Relaxed structures: P-3m1 Ag2F(01-11) on C2/m SrBi2O4(100)

3 cells of Ag2F(01-11) on 2 of SrBi2O4(100), with [1-101] along [011]; the film is strained by −2.6% and −3.7% in the plane and +4.6% along its normal. The learned potential PET-MAD placed the film on the substrate, for up to three pairs of terminations. DFT then relaxed up to 6 Å on each side of the interface, with the rest of the substrate held and the rest of the film rigid, and the same atoms of each slab alone.

The interface (30 Ag, 16 Bi, 15 F, 32 O and 8 Sr atoms), relaxed in r2SCAN+rVV10:
101
Lattice="4.3374 6.0357 0 -4.3374 6.0357 0 0 0 43.2" pbc="T T F"
Bi -2.168 3.102 7.038
Bi 2.169 3.102 7.038
O 0.003 3.734 7.336
O 0.003 9.77 7.336
O -2.167 5.21 7.382
O 2.171 5.21 7.382
Bi -0.001 5.894 7.463
Bi 0 11.93 7.463
O -2.166 8.418 8.932
O 2.171 8.418 8.932
O 0.001 5.843 9.477
O 0.001 11.879 9.477
Sr 0.001 3.428 10.097
Sr 0.001 9.464 10.097
Sr -2.167 6.593 10.618
Sr 2.17 6.593 10.618
O -2.169 4.189 11.246
O 2.169 4.189 11.246
O 0 1.597 11.786
O 0 7.633 11.786
Bi -2.169 4.112 13.261
Bi 2.169 4.112 13.261
O 0 4.797 13.407
O -2.169 6.28 13.414
O 2.169 6.28 13.414
O 0 10.832 13.407
Bi 0 0.891 13.7
Bi 0 6.927 13.7
Bi 0 3.786 16.589
Bi 0 9.822 16.589
O -2.169 4.433 16.875
O 2.169 4.433 16.875
O 0 5.916 16.882
O 0 11.951 16.882
Bi -2.169 6.6 17.028
Bi 2.169 6.6 17.028
O 0 3.08 18.503
O 0 9.115 18.503
O -2.17 6.531 19.037
O 2.171 6.505 19.037
Sr -2.17 4.108 19.629
Sr 2.172 4.113 19.684
Sr 0.004 1.249 20.199
Sr -0.002 7.278 20.188
O -0.047 4.857 20.828
O 0.054 10.901 20.856
O 2.18 8.332 21.297
O -2.177 8.311 21.377
Bi 0.025 4.839 22.841
O 0.015 0.972 22.916
O 2.17 5.528 22.861
O -0.013 6.996 22.855
Bi -0.018 10.891 22.871
Bi 2.158 7.643 23.205
O -2.16 5.449 23.255
Bi -2.155 7.614 23.299
F -0.539 6.723 25.811
F 2.345 6.668 25.848
Ag -2.007 4.833 25.862
F -3.469 6.719 25.872
Ag -0.557 2.511 26.113
Ag 0.872 4.842 26.071
Ag 0.885 8.545 26.125
Ag -0.544 10.876 26.085
Ag -2 8.572 26.196
Ag -2 3.38 28.444
Ag -3.434 5.668 28.441
Ag -0.566 5.666 28.436
F -0.558 1.477 28.47
Ag 0.88 3.369 28.524
Ag 2.335 5.663 28.475
F -1.998 7.519 28.477
F 0.893 7.511 28.459
Ag -0.544 9.405 28.531
F 0.892 2.35 30.905
Ag -0.554 4.215 30.931
Ag 2.337 4.215 30.931
Ag -2.001 6.521 30.877
Ag 0.891 6.521 30.877
Ag 3.783 6.521 30.877
F -0.553 8.386 30.905
F 2.338 8.386 30.905
Ag 0.892 10.251 30.931
Ag -1.999 5.042 33.335
Ag 0.893 5.042 33.335
Ag -0.553 11.078 33.335
Ag 0.887 1.33 33.36
F -0.552 3.209 33.401
Ag -0.559 7.366 33.36
Ag 2.333 7.366 33.36
F -1.998 9.245 33.401
F 0.894 9.245 33.401
Ag -0.564 2.096 35.793
Ag -3.448 5.754 35.781
Ag -0.556 5.754 35.781
Ag 2.335 5.754 35.781
Ag -2.009 8.132 35.793
Ag 0.882 8.132 35.793
F -1.999 3.921 36.164
F 0.892 3.921 36.164
F -0.554 9.957 36.164

The strained slab of P-3m1 Ag2F(01-11) alone (30 Ag and 15 F atoms), relaxed in r2SCAN+rVV10:
45
Lattice="4.3374 6.0357 0 -4.3374 6.0357 0 0 0 24" pbc="T T F"
F -3.441 6.822 6.777
F -0.55 6.822 6.78
F 2.342 6.823 6.775
Ag -0.55 2.605 7.159
Ag -1.995 4.984 7.165
Ag 0.897 4.984 7.164
Ag -1.995 8.64 7.16
Ag 0.896 8.641 7.16
Ag -0.551 11.021 7.166
F -0.548 1.51 9.52
F -1.993 7.546 9.523
F 0.898 7.547 9.521
Ag -1.993 3.397 9.56
Ag 0.898 3.396 9.559
Ag -3.439 5.699 9.579
Ag -0.547 5.7 9.578
Ag 2.343 5.699 9.58
Ag -0.547 9.432 9.561
F 0.899 2.368 12.001
Ag -0.548 4.233 12.027
Ag 2.344 4.233 12.027
Ag -1.994 6.538 11.973
Ag 0.897 6.538 11.973
Ag 3.789 6.538 11.973
F -0.547 8.403 12.001
F 2.344 8.403 12.001
Ag 0.898 10.268 12.027
Ag -1.993 5.06 14.431
Ag 0.899 5.06 14.431
Ag -0.547 11.096 14.431
Ag 0.893 1.348 14.456
F -0.546 3.227 14.497
Ag -0.552 7.384 14.456
Ag 2.339 7.384 14.456
F -1.992 9.262 14.497
F 0.9 9.262 14.497
Ag -0.557 2.114 16.889
Ag -3.442 5.772 16.877
Ag -0.55 5.772 16.877
Ag 2.341 5.772 16.877
Ag -2.003 8.149 16.889
Ag 0.888 8.149 16.889
F -1.993 3.938 17.261
F 0.898 3.938 17.261
F -0.547 9.974 17.261
